Relaxed structures: CdS0.375Se0.5625Te0.0625/Hg0.25Zn0.75Te on ZnTe(001)

Each layer is strained to the substrate's lattice, and an alloy is one quasirandom cell.

A superlattice of the two layers (Cd24Hg7S9Se13Te26Zn17), relaxed in r2SCAN:
96
Lattice="8.6083 0 0 0 8.6083 0 0 0 36.9204" pbc="T T T"
Cd 4.327 0.04 0.776
Cd 8.585 0.014 0.823
Cd 0.028 4.294 0.788
Cd 4.276 4.268 0.79
S 2.174 0.031 2.162
S 6.434 0.034 2.231
S 2.162 4.272 2.199
Se 6.447 4.272 2.289
Cd 2.243 6.465 3.528
Cd 2.168 2.141 3.636
Cd 6.347 6.537 3.654
Cd 6.439 2.071 3.765
Se 0.038 2.122 5.206
Te 0.031 6.475 5.199
Se 4.256 6.479 5.249
Se 4.264 2.125 5.258
Cd 0 4.213 6.798
Cd 4.297 4.303 6.766
Cd 4.232 8.606 6.838
Cd 0.066 0.079 6.864
S 2.145 0.008 8.309
Se 6.459 0.009 8.298
Se 2.147 4.292 8.322
Se 6.455 4.29 8.317
Cd 2.077 2.082 9.773
Cd 2.074 6.522 9.755
Cd 6.535 6.462 9.835
Cd 6.529 2.141 9.856
Se 4.274 2.105 11.217
Se 4.276 6.499 11.226
S 0.03 2.122 11.288
S 0.03 6.486 11.283
Cd 0.087 4.308 12.64
Cd 4.211 4.292 12.65
Cd 0.025 8.606 12.737
Cd 4.284 0.011 12.796
Se 6.443 4.283 14.042
S 6.464 0.029 14.114
S 2.162 4.287 14.137
S 2.148 0.024 14.192
Cd 2.263 6.445 15.52
Cd 6.339 6.498 15.476
Cd 6.432 2.123 15.572
Cd 2.181 2.175 15.603
Se 8.588 2.266 17.076
Te 8.581 6.35 17.087
Se 4.33 2.146 17.18
Se 4.33 6.461 17.196
Zn 4.339 0.008 18.479
Zn 4.349 4.294 18.489
Hg 8.543 0.072 18.61
Zn 8.535 4.196 18.562
Te 2.154 4.271 19.932
Te 2.276 0.021 20.057
Te 6.428 4.271 20.147
Te 6.306 0.028 20.243
Hg 2.159 6.405 21.723
Zn 6.443 6.435 21.669
Hg 2.179 2.196 21.791
Zn 6.41 2.178 21.765
Te 8.485 6.453 23.323
Te 4.405 2.16 23.446
Te 8.497 2.153 23.378
Te 4.425 6.443 23.35
Zn 4.338 4.334 24.889
Zn 8.537 4.325 24.873
Zn 4.347 8.574 24.889
Zn 8.568 8.585 24.872
Te 2.146 4.41 26.304
Te 2.154 8.509 26.333
Te 6.436 4.306 26.45
Te 6.463 8.604 26.462
Hg 2.201 2.168 27.979
Zn 6.45 2.158 27.953
Zn 2.196 6.446 27.966
Zn 6.451 6.449 27.961
Te 0.003 6.351 29.428
Te 8.502 2.253 29.543
Te 4.338 6.457 29.53
Te 4.448 2.15 29.64
Zn 4.381 4.334 31.113
Zn 8.536 4.338 31.112
Zn 4.39 8.578 31.109
Hg 8.528 8.565 31.112
Te 2.15 4.317 32.494
Te 2.261 8.595 32.593
Te 6.463 4.351 32.75
Te 6.357 8.598 32.857
Hg 2.153 2.183 34.293
Zn 6.459 2.203 34.293
Hg 2.181 6.424 34.329
Zn 6.455 6.447 34.365
Te 8.512 2.149 35.922
Te 4.408 2.171 35.91
Te 4.408 6.444 35.99
Te 8.532 6.465 35.959
